Relaxed structures from a DFT study of these cases:
- a 2-atom In cluster on Ru(0001)
- a single In adatom on Ru(0001)
- a 3-atom In cluster on Ru(0001)
- a 4-atom In cluster on Ru(0001)
- a 5-atom In cluster on Ru(0001)
- a 6-atom In cluster on Ru(0001)

They can include metastable forms and reference structures, such as a clean host or a free molecule. Learned potentials proposed many of the starting structures, and made any amorphous part.

A slab (In5Ru64), relaxed in RPBE with the first 32 atoms held:
69
Lattice="10.9376 0 0 5.4688 9.4723 0 0 0 25.2491" pbc="T T F"
Ru 0 0 2.028
Ru 2.735 0 2.028
Ru 5.469 0 2.028
Ru 8.203 0 2.028
Ru 1.367 2.368 2.028
Ru 4.102 2.368 2.028
Ru 6.837 2.368 2.028
Ru 9.57 2.368 2.028
Ru 2.735 4.737 2.028
Ru 5.469 4.737 2.028
Ru 8.203 4.737 2.028
Ru 10.937 4.737 2.028
Ru 4.102 7.104 2.028
Ru 6.836 7.104 2.028
Ru 9.57 7.104 2.028
Ru 12.305 7.104 2.028
Ru 2.735 1.579 4.185
Ru 5.469 1.579 4.185
Ru 8.203 1.579 4.185
Ru 10.937 1.579 4.185
Ru 4.102 3.947 4.185
Ru 6.836 3.947 4.185
Ru 9.57 3.947 4.185
Ru 12.305 3.947 4.185
Ru 5.469 6.315 4.185
Ru 8.203 6.315 4.185
Ru 10.937 6.315 4.185
Ru 13.672 6.315 4.185
Ru 6.837 8.683 4.185
Ru 9.57 8.683 4.185
Ru 12.305 8.683 4.185
Ru 15.039 8.683 4.185
Ru 5.459 0.003 6.322
Ru 8.209 0.006 6.333
Ru 4.102 2.374 6.328
Ru 6.841 2.365 6.34
Ru 9.569 2.36 6.333
Ru 12.301 2.364 6.331
Ru 2.738 4.734 6.313
Ru 5.464 4.733 6.327
Ru 8.196 4.744 6.322
Ru 10.942 4.741 6.328
Ru 6.838 7.111 6.331
Ru 9.576 7.102 6.341
Ru 12.303 7.098 6.328
Ru 15.04 7.11 6.331
Ru 5.474 9.469 6.349
Ru 8.199 9.467 6.331
Ru 2.743 1.558 8.424
Ru 5.468 1.576 8.415
Ru 8.207 1.576 8.423
Ru 10.926 1.575 8.428
Ru 4.102 3.947 8.445
Ru 6.838 3.949 8.415
Ru 9.524 3.928 8.417
Ru 12.315 3.94 8.443
Ru 5.492 6.318 8.424
Ru 8.206 6.316 8.415
Ru 13.683 6.31 8.443
Ru 6.833 8.685 8.419
Ru 9.571 8.681 8.415
Ru 12.298 8.732 8.417
Ru 15.036 8.695 8.428
Ru 10.918 6.326 8.455
In 2.726 2.859 10.825
In 10.654 4.566 10.805
In 4.354 5.686 10.826
In 12.31 7.434 10.805
In 12.944 5.156 12.929

A slab (In5Ru64), relaxed in PBEsol with the first 32 atoms held:
69
Lattice="10.7644 0 0 5.3822 9.3222 0 0 0 24.8492" pbc="T T F"
Ru 0 0 1.996
Ru 2.692 0 1.996
Ru 5.382 0 1.996
Ru 8.073 0 1.996
Ru 1.345 2.33 1.996
Ru 4.037 2.33 1.996
Ru 6.728 2.33 1.996
Ru 9.419 2.33 1.996
Ru 2.692 4.662 1.996
Ru 5.382 4.662 1.996
Ru 8.073 4.662 1.996
Ru 10.764 4.662 1.996
Ru 4.037 6.992 1.996
Ru 6.728 6.992 1.996
Ru 9.419 6.992 1.996
Ru 12.11 6.992 1.996
Ru 2.692 1.554 4.119
Ru 5.382 1.554 4.119
Ru 8.073 1.554 4.119
Ru 10.764 1.554 4.119
Ru 4.037 3.884 4.119
Ru 6.728 3.884 4.119
Ru 9.419 3.884 4.119
Ru 12.11 3.884 4.119
Ru 5.382 6.215 4.119
Ru 8.073 6.215 4.119
Ru 10.764 6.215 4.119
Ru 13.456 6.215 4.119
Ru 6.728 8.546 4.119
Ru 9.419 8.546 4.119
Ru 12.11 8.546 4.119
Ru 14.801 8.546 4.119
Ru 5.369 0.005 6.218
Ru 8.084 0.006 6.232
Ru 4.04 2.337 6.229
Ru 6.731 2.329 6.242
Ru 9.419 2.318 6.232
Ru 12.103 2.328 6.232
Ru 5.378 4.655 6.228
Ru 8.062 4.67 6.218
Ru 10.772 4.664 6.23
Ru 13.455 4.662 6.222
Ru 6.734 6.998 6.233
Ru 9.423 6.99 6.244
Ru 12.111 6.984 6.231
Ru 14.799 6.999 6.233
Ru 8.071 9.314 6.233
Ru 5.386 9.32 6.25
Ru 2.695 1.513 8.28
Ru 10.752 1.549 8.3
Ru 5.381 1.557 8.287
Ru 8.079 1.55 8.29
Ru 4.032 3.887 8.315
Ru 6.724 3.884 8.287
Ru 9.36 3.855 8.273
Ru 12.119 3.882 8.336
Ru 5.42 6.232 8.28
Ru 8.079 6.219 8.288
Ru 10.748 6.223 8.324
Ru 13.461 6.209 8.337
Ru 6.726 8.547 8.289
Ru 9.419 8.538 8.289
Ru 12.107 8.611 8.273
Ru 14.798 8.559 8.3
In 2.759 2.712 10.599
In 10.343 4.527 10.586
In 4.414 5.581 10.599
In 11.998 7.425 10.587
In 12.748 5.074 12.092

A slab (In6Ru64), relaxed in r2SCAN+rVV10 with the first 32 atoms held:
70
Lattice="10.7864 0 0 5.3932 9.3413 0 0 0 24.9" pbc="T T F"
Ru 0 0 2
Ru 2.697 0 2
Ru 5.393 0 2
Ru 8.09 0 2
Ru 1.348 2.335 2
Ru 4.045 2.335 2
Ru 6.742 2.335 2
Ru 9.438 2.335 2
Ru 2.697 4.671 2
Ru 5.393 4.671 2
Ru 8.09 4.671 2
Ru 10.786 4.671 2
Ru 4.045 7.006 2
Ru 6.742 7.006 2
Ru 9.438 7.006 2
Ru 12.135 7.006 2
Ru 2.697 1.557 4.127
Ru 5.393 1.557 4.127
Ru 8.09 1.557 4.127
Ru 10.786 1.557 4.127
Ru 4.045 3.892 4.127
Ru 6.742 3.892 4.127
Ru 9.438 3.892 4.127
Ru 12.135 3.892 4.127
Ru 5.393 6.228 4.127
Ru 8.09 6.228 4.127
Ru 10.786 6.228 4.127
Ru 13.483 6.228 4.127
Ru 6.742 8.563 4.127
Ru 9.438 8.563 4.127
Ru 12.135 8.563 4.127
Ru 14.831 8.563 4.127
Ru 0.003 0.002 6.199
Ru 2.7 0.008 6.24
Ru 5.396 0.001 6.235
Ru 8.091 0.008 6.241
Ru 1.357 2.335 6.24
Ru 9.435 2.335 6.24
Ru 2.698 4.673 6.235
Ru 8.094 4.673 6.234
Ru 10.789 4.672 6.241
Ru 4.052 7.004 6.24
Ru 6.74 7.004 6.24
Ru 9.44 7.008 6.241
Ru 12.139 7.009 6.241
Ru 4.051 2.339 6.263
Ru 6.742 2.339 6.263
Ru 5.396 4.67 6.263
Ru 10.79 1.53 8.295
Ru 2.708 1.564 8.312
Ru 5.397 1.571 8.314
Ru 8.082 1.564 8.313
Ru 4.059 3.889 8.314
Ru 6.733 3.887 8.314
Ru 9.424 3.877 8.322
Ru 12.154 3.876 8.322
Ru 5.395 6.217 8.313
Ru 8.069 6.223 8.322
Ru 13.509 6.223 8.322
Ru 6.72 8.579 8.295
Ru 9.434 8.588 8.322
Ru 12.143 8.588 8.323
Ru 14.858 8.578 8.294
Ru 10.788 6.229 8.376
In 10.783 2.782 10.653
In 9.142 5.278 10.691
In 12.428 5.281 10.691
In 7.802 7.949 10.653
In 13.773 7.953 10.652
In 10.788 8.122 10.691

A slab (In6Ru64), relaxed in r2SCAN+rVV10 with the first 32 atoms held:
70
Lattice="10.7864 0 0 5.3932 9.3413 0 0 0 24.9" pbc="T T F"
Ru 0 0 2
Ru 2.697 0 2
Ru 5.393 0 2
Ru 8.09 0 2
Ru 1.348 2.335 2
Ru 4.045 2.335 2
Ru 6.742 2.335 2
Ru 9.438 2.335 2
Ru 2.697 4.671 2
Ru 5.393 4.671 2
Ru 8.09 4.671 2
Ru 10.786 4.671 2
Ru 4.045 7.006 2
Ru 6.742 7.006 2
Ru 9.438 7.006 2
Ru 12.135 7.006 2
Ru 2.697 1.557 4.127
Ru 5.393 1.557 4.127
Ru 8.09 1.557 4.127
Ru 10.786 1.557 4.127
Ru 4.045 3.892 4.127
Ru 6.742 3.892 4.127
Ru 9.438 3.892 4.127
Ru 12.135 3.892 4.127
Ru 5.393 6.228 4.127
Ru 8.09 6.228 4.127
Ru 10.786 6.228 4.127
Ru 13.483 6.228 4.127
Ru 6.742 8.563 4.127
Ru 9.438 8.563 4.127
Ru 12.135 8.563 4.127
Ru 14.831 8.563 4.127
Ru 2.693 0.002 6.237
Ru 10.784 0.001 6.245
Ru 1.351 2.334 6.237
Ru 4.043 2.341 6.24
Ru 6.739 2.337 6.204
Ru 9.438 2.34 6.244
Ru 5.387 4.668 6.239
Ru 8.094 4.665 6.235
Ru 4.047 7.004 6.237
Ru 6.738 7.008 6.237
Ru 9.437 7.006 6.231
Ru 10.793 9.34 6.235
Ru 13.479 9.339 6.244
Ru 10.787 4.671 6.258
Ru 13.478 4.674 6.266
Ru 12.134 7.004 6.258
Ru 2.711 1.567 8.321
Ru 5.41 1.571 8.303
Ru 8.062 1.573 8.299
Ru 10.787 1.581 8.325
Ru 4.038 3.896 8.31
Ru 6.738 3.87 8.304
Ru 9.445 3.896 8.313
Ru 12.129 3.909 8.319
Ru 5.392 6.21 8.321
Ru 8.084 6.219 8.3
Ru 10.824 6.206 8.325
Ru 13.465 6.224 8.319
Ru 14.811 8.549 8.325
Ru 9.443 8.572 8.3
Ru 12.134 8.553 8.313
Ru 6.747 8.559 8.364
In 9.163 0.934 10.649
In 9.212 7.137 10.637
In 4.299 0.821 10.658
In 1.366 1.063 10.688
In 6.831 5.209 10.658
In 5.153 7.625 10.689

A slab (In6Ru64), relaxed in r2SCAN+rVV10 with the first 32 atoms held:
70
Lattice="10.7864 0 0 5.3932 9.3413 0 0 0 24.9" pbc="T T F"
Ru 0 0 2
Ru 2.697 0 2
Ru 5.393 0 2
Ru 8.09 0 2
Ru 1.348 2.335 2
Ru 4.045 2.335 2
Ru 6.742 2.335 2
Ru 9.438 2.335 2
Ru 2.697 4.671 2
Ru 5.393 4.671 2
Ru 8.09 4.671 2
Ru 10.786 4.671 2
Ru 4.045 7.006 2
Ru 6.742 7.006 2
Ru 9.438 7.006 2
Ru 12.135 7.006 2
Ru 2.697 1.557 4.127
Ru 5.393 1.557 4.127
Ru 8.09 1.557 4.127
Ru 10.786 1.557 4.127
Ru 4.045 3.892 4.127
Ru 6.742 3.892 4.127
Ru 9.438 3.892 4.127
Ru 12.135 3.892 4.127
Ru 5.393 6.228 4.127
Ru 8.09 6.228 4.127
Ru 10.786 6.228 4.127
Ru 13.483 6.228 4.127
Ru 6.742 8.563 4.127
Ru 9.438 8.563 4.127
Ru 12.135 8.563 4.127
Ru 14.831 8.563 4.127
Ru 2.697 0.009 6.225
Ru 5.398 0.002 6.242
Ru 8.091 0.002 6.249
Ru 1.35 2.335 6.248
Ru 4.038 2.344 6.246
Ru 6.736 2.335 6.248
Ru 9.442 2.336 6.244
Ru 8.093 4.668 6.239
Ru 4.049 7 6.248
Ru 6.737 7.002 6.244
Ru 9.435 7.003 6.237
Ru 12.143 6.998 6.219
Ru 16.177 9.339 6.242
Ru 5.39 4.663 6.253
Ru 10.79 4.669 6.259
Ru 13.482 4.675 6.261
Ru 5.36 1.548 8.324
Ru 2.69 1.566 8.309
Ru 10.797 1.581 8.331
Ru 4.033 3.899 8.324
Ru 6.753 3.946 8.314
Ru 9.412 3.894 8.322
Ru 12.184 3.865 8.325
Ru 5.392 6.213 8.31
Ru 8.09 6.226 8.303
Ru 13.497 6.224 8.315
Ru 10.781 6.286 8.309
Ru 6.792 8.53 8.309
Ru 9.398 8.542 8.307
Ru 12.141 8.542 8.31
Ru 14.825 8.536 8.319
Ru 8.088 1.559 8.354
In 10.819 4.935 10.609
In 10.539 9.12 10.648
In 5.696 9.225 10.62
In 9.395 2.392 10.743
In 6.364 2.611 10.659
In 13.486 8.811 10.707

A slab (In6Ru64), relaxed in r2SCAN+rVV10 with the first 32 atoms held:
70
Lattice="10.7864 0 0 5.3932 9.3413 0 0 0 24.9" pbc="T T F"
Ru 0 0 2
Ru 2.697 0 2
Ru 5.393 0 2
Ru 8.09 0 2
Ru 1.348 2.335 2
Ru 4.045 2.335 2
Ru 6.742 2.335 2
Ru 9.438 2.335 2
Ru 2.697 4.671 2
Ru 5.393 4.671 2
Ru 8.09 4.671 2
Ru 10.786 4.671 2
Ru 4.045 7.006 2
Ru 6.742 7.006 2
Ru 9.438 7.006 2
Ru 12.135 7.006 2
Ru 2.697 1.557 4.127
Ru 5.393 1.557 4.127
Ru 8.09 1.557 4.127
Ru 10.786 1.557 4.127
Ru 4.045 3.892 4.127
Ru 6.742 3.892 4.127
Ru 9.438 3.892 4.127
Ru 12.135 3.892 4.127
Ru 5.393 6.228 4.127
Ru 8.09 6.228 4.127
Ru 10.786 6.228 4.127
Ru 13.483 6.228 4.127
Ru 6.742 8.563 4.127
Ru 9.438 8.563 4.127
Ru 12.135 8.563 4.127
Ru 14.831 8.563 4.127
Ru 5.383 0.011 6.247
Ru 8.097 0.006 6.228
Ru 1.358 2.337 6.244
Ru 4.049 2.321 6.247
Ru 9.435 2.338 6.238
Ru 5.402 4.674 6.228
Ru 8.091 4.667 6.238
Ru 10.79 4.673 6.228
Ru 13.477 4.676 6.247
Ru 6.734 7.013 6.234
Ru 9.445 7.014 6.245
Ru 12.136 6.998 6.247
Ru 5.396 9.331 6.234
Ru 2.697 0 6.269
Ru 6.739 2.334 6.257
Ru 14.824 7.002 6.269
Ru 10.791 1.514 8.294
Ru 2.707 1.557 8.318
Ru 5.393 1.557 8.311
Ru 8.095 1.558 8.306
Ru 4.099 3.871 8.29
Ru 6.745 3.896 8.307
Ru 9.441 3.894 8.314
Ru 5.437 6.197 8.309
Ru 8.054 6.253 8.294
Ru 6.742 8.563 8.307
Ru 9.443 8.572 8.318
Ru 12.143 8.62 8.29
Ru 14.827 8.616 8.309
Ru 12.113 3.891 8.353
Ru 10.774 6.21 8.353
Ru 13.455 6.212 8.358
In 10.547 2.684 10.626
In 2.962 4.271 10.635
In 8.948 5.457 10.625
In 4.287 7.147 10.624
In 11.919 7.437 10.635
In 11.406 5.029 12.184

A slab (In6Ru64), relaxed in RPBE with the first 32 atoms held:
70
Lattice="10.9376 0 0 5.4688 9.4723 0 0 0 25.2491" pbc="T T F"
Ru 0 0 2.028
Ru 2.735 0 2.028
Ru 5.469 0 2.028
Ru 8.203 0 2.028
Ru 1.367 2.368 2.028
Ru 4.102 2.368 2.028
Ru 6.837 2.368 2.028
Ru 9.57 2.368 2.028
Ru 2.735 4.737 2.028
Ru 5.469 4.737 2.028
Ru 8.203 4.737 2.028
Ru 10.937 4.737 2.028
Ru 4.102 7.104 2.028
Ru 6.836 7.104 2.028
Ru 9.57 7.104 2.028
Ru 12.305 7.104 2.028
Ru 2.735 1.579 4.185
Ru 5.469 1.579 4.185
Ru 8.203 1.579 4.185
Ru 10.937 1.579 4.185
Ru 4.102 3.947 4.185
Ru 6.836 3.947 4.185
Ru 9.57 3.947 4.185
Ru 12.305 3.947 4.185
Ru 5.469 6.315 4.185
Ru 8.203 6.315 4.185
Ru 10.937 6.315 4.185
Ru 13.672 6.315 4.185
Ru 6.837 8.683 4.185
Ru 9.57 8.683 4.185
Ru 12.305 8.683 4.185
Ru 15.039 8.683 4.185
Ru -0.001 0 6.291
Ru 2.736 0.005 6.325
Ru 8.2 0.005 6.325
Ru 1.372 2.367 6.325
Ru 4.104 2.369 6.348
Ru 6.832 2.369 6.348
Ru 9.564 2.367 6.325
Ru 5.468 4.732 6.347
Ru 8.204 4.737 6.323
Ru 10.937 4.736 6.324
Ru 13.67 4.736 6.323
Ru 4.104 7.099 6.325
Ru 6.832 7.099 6.325
Ru 9.57 7.104 6.325
Ru 12.303 7.103 6.324
Ru 10.937 9.47 6.323
Ru 2.743 1.584 8.423
Ru 5.468 1.594 8.427
Ru 8.192 1.584 8.423
Ru 10.937 1.552 8.41
Ru 4.114 3.939 8.427
Ru 6.822 3.939 8.427
Ru 9.559 3.929 8.437
Ru 12.315 3.929 8.437
Ru 5.468 6.302 8.423
Ru 8.182 6.314 8.438
Ru 13.692 6.313 8.437
Ru 6.813 8.695 8.409
Ru 9.56 8.7 8.438
Ru 12.314 8.701 8.437
Ru 15.061 8.695 8.41
Ru 10.937 6.314 8.491
In 10.937 2.769 10.853
In 9.234 5.33 10.875
In 12.638 5.332 10.876
In 7.863 8.088 10.854
In 14.01 8.087 10.853
In 10.937 8.279 10.876

A slab (In6Ru64), relaxed in PBEsol with the first 32 atoms held:
70
Lattice="10.7644 0 0 5.3822 9.3222 0 0 0 24.8492" pbc="T T F"
Ru 0 0 1.996
Ru 2.692 0 1.996
Ru 5.382 0 1.996
Ru 8.073 0 1.996
Ru 1.345 2.33 1.996
Ru 4.037 2.33 1.996
Ru 6.728 2.33 1.996
Ru 9.419 2.33 1.996
Ru 2.692 4.662 1.996
Ru 5.382 4.662 1.996
Ru 8.073 4.662 1.996
Ru 10.764 4.662 1.996
Ru 4.037 6.992 1.996
Ru 6.728 6.992 1.996
Ru 9.419 6.992 1.996
Ru 12.11 6.992 1.996
Ru 2.692 1.554 4.119
Ru 5.382 1.554 4.119
Ru 8.073 1.554 4.119
Ru 10.764 1.554 4.119
Ru 4.037 3.884 4.119
Ru 6.728 3.884 4.119
Ru 9.419 3.884 4.119
Ru 12.11 3.884 4.119
Ru 5.382 6.215 4.119
Ru 8.073 6.215 4.119
Ru 10.764 6.215 4.119
Ru 13.456 6.215 4.119
Ru 6.728 8.546 4.119
Ru 9.419 8.546 4.119
Ru 12.11 8.546 4.119
Ru 14.801 8.546 4.119
Ru -0.001 -0.001 6.191
Ru 2.692 0.006 6.228
Ru 8.07 0.006 6.228
Ru 1.351 2.329 6.228
Ru 4.037 2.331 6.25
Ru 6.725 2.331 6.25
Ru 9.411 2.329 6.228
Ru 5.381 4.659 6.249
Ru 8.073 4.661 6.224
Ru 10.763 4.66 6.226
Ru 13.453 4.661 6.224
Ru 4.04 6.986 6.228
Ru 6.722 6.986 6.228
Ru 9.417 6.991 6.227
Ru 12.109 6.991 6.227
Ru 10.763 9.32 6.224
Ru 10.764 1.526 8.279
Ru 2.7 1.559 8.3
Ru 5.382 1.568 8.299
Ru 8.062 1.559 8.3
Ru 4.049 3.877 8.299
Ru 6.714 3.876 8.299
Ru 9.403 3.867 8.306
Ru 12.124 3.866 8.306
Ru 5.381 6.203 8.3
Ru 8.05 6.21 8.306
Ru 13.477 6.21 8.307
Ru 6.703 8.559 8.279
Ru 9.41 8.567 8.307
Ru 12.116 8.567 8.307
Ru 14.824 8.559 8.279
Ru 10.763 6.214 8.355
In 10.761 2.774 10.633
In 7.783 7.933 10.633
In 13.743 7.935 10.633
In 9.12 5.266 10.671
In 12.402 5.268 10.671
In 10.763 8.106 10.671

A slab (In6Ru64), relaxed in RPBE with the first 32 atoms held:
70
Lattice="10.9376 0 0 5.4688 9.4723 0 0 0 25.2491" pbc="T T F"
Ru 0 0 2.028
Ru 2.735 0 2.028
Ru 5.469 0 2.028
Ru 8.203 0 2.028
Ru 1.367 2.368 2.028
Ru 4.102 2.368 2.028
Ru 6.837 2.368 2.028
Ru 9.57 2.368 2.028
Ru 2.735 4.737 2.028
Ru 5.469 4.737 2.028
Ru 8.203 4.737 2.028
Ru 10.937 4.737 2.028
Ru 4.102 7.104 2.028
Ru 6.836 7.104 2.028
Ru 9.57 7.104 2.028
Ru 12.305 7.104 2.028
Ru 2.735 1.579 4.185
Ru 5.469 1.579 4.185
Ru 8.203 1.579 4.185
Ru 10.937 1.579 4.185
Ru 4.102 3.947 4.185
Ru 6.836 3.947 4.185
Ru 9.57 3.947 4.185
Ru 12.305 3.947 4.185
Ru 5.469 6.315 4.185
Ru 8.203 6.315 4.185
Ru 10.937 6.315 4.185
Ru 13.672 6.315 4.185
Ru 6.837 8.683 4.185
Ru 9.57 8.683 4.185
Ru 12.305 8.683 4.185
Ru 15.039 8.683 4.185
Ru 5.463 0.009 6.336
Ru 8.207 0.004 6.32
Ru 1.372 2.365 6.329
Ru 4.107 2.359 6.336
Ru 6.83 2.365 6.343
Ru 9.571 2.372 6.326
Ru 5.474 4.738 6.32
Ru 8.207 4.734 6.326
Ru 10.936 4.735 6.311
Ru 13.672 4.742 6.329
Ru 6.837 7.114 6.318
Ru 9.57 7.11 6.329
Ru 12.31 7.101 6.329
Ru 15.033 7.101 6.337
Ru 5.477 9.469 6.319
Ru 8.202 9.471 6.355
Ru 2.742 1.58 8.43
Ru 5.468 1.579 8.427
Ru 8.208 1.575 8.416
Ru 10.933 1.562 8.429
Ru 4.139 3.932 8.422
Ru 9.572 3.948 8.438
Ru 12.294 3.947 8.434
Ru 6.835 3.953 8.416
Ru 5.508 6.283 8.421
Ru 8.186 6.319 8.428
Ru 10.932 6.305 8.435
Ru 6.836 8.684 8.43
Ru 9.575 8.689 8.43
Ru 12.311 8.724 8.422
Ru 15.031 8.733 8.421
Ru 13.665 6.311 8.458
In 10.917 2.902 10.841
In 2.875 4.456 10.836
In 9.327 5.644 10.845
In 12.13 7.372 10.836
In 4.517 7.342 10.851
In 11.611 5.134 13.197

A slab (In6Ru64), relaxed in PBEsol with the first 32 atoms held:
70
Lattice="10.7644 0 0 5.3822 9.3222 0 0 0 24.8492" pbc="T T F"
Ru 0 0 1.996
Ru 2.692 0 1.996
Ru 5.382 0 1.996
Ru 8.073 0 1.996
Ru 1.345 2.33 1.996
Ru 4.037 2.33 1.996
Ru 6.728 2.33 1.996
Ru 9.419 2.33 1.996
Ru 2.692 4.662 1.996
Ru 5.382 4.662 1.996
Ru 8.073 4.662 1.996
Ru 10.764 4.662 1.996
Ru 4.037 6.992 1.996
Ru 6.728 6.992 1.996
Ru 9.419 6.992 1.996
Ru 12.11 6.992 1.996
Ru 2.692 1.554 4.119
Ru 5.382 1.554 4.119
Ru 8.073 1.554 4.119
Ru 10.764 1.554 4.119
Ru 4.037 3.884 4.119
Ru 6.728 3.884 4.119
Ru 9.419 3.884 4.119
Ru 12.11 3.884 4.119
Ru 5.382 6.215 4.119
Ru 8.073 6.215 4.119
Ru 10.764 6.215 4.119
Ru 13.456 6.215 4.119
Ru 6.728 8.546 4.119
Ru 9.419 8.546 4.119
Ru 12.11 8.546 4.119
Ru 14.801 8.546 4.119
Ru 5.373 0.01 6.234
Ru 8.08 0.007 6.219
Ru 1.355 2.332 6.232
Ru 4.04 2.318 6.235
Ru 6.726 2.329 6.245
Ru 9.415 2.333 6.227
Ru 5.391 4.664 6.219
Ru 8.073 4.657 6.227
Ru 10.767 4.663 6.219
Ru 13.45 4.666 6.232
Ru 6.721 6.998 6.223
Ru 9.425 6.999 6.232
Ru 12.112 6.985 6.233
Ru 5.385 9.314 6.223
Ru 2.692 0.001 6.256
Ru 14.795 6.988 6.252
Ru 10.769 1.515 8.283
Ru 2.7 1.552 8.306
Ru 5.383 1.554 8.296
Ru 8.074 1.556 8.293
Ru 4.086 3.864 8.277
Ru 6.73 3.884 8.293
Ru 9.415 3.883 8.302
Ru 12.093 3.883 8.33
Ru 5.422 6.187 8.294
Ru 8.042 6.238 8.283
Ru 10.755 6.201 8.33
Ru 13.436 6.204 8.336
Ru 6.729 8.546 8.294
Ru 9.422 8.555 8.306
Ru 12.117 8.599 8.277
Ru 14.796 8.594 8.293
In 10.604 2.73 10.606
In 2.94 4.291 10.618
In 9.01 5.489 10.607
In 4.295 7.142 10.611
In 11.913 7.393 10.618
In 11.412 5.035 12.271
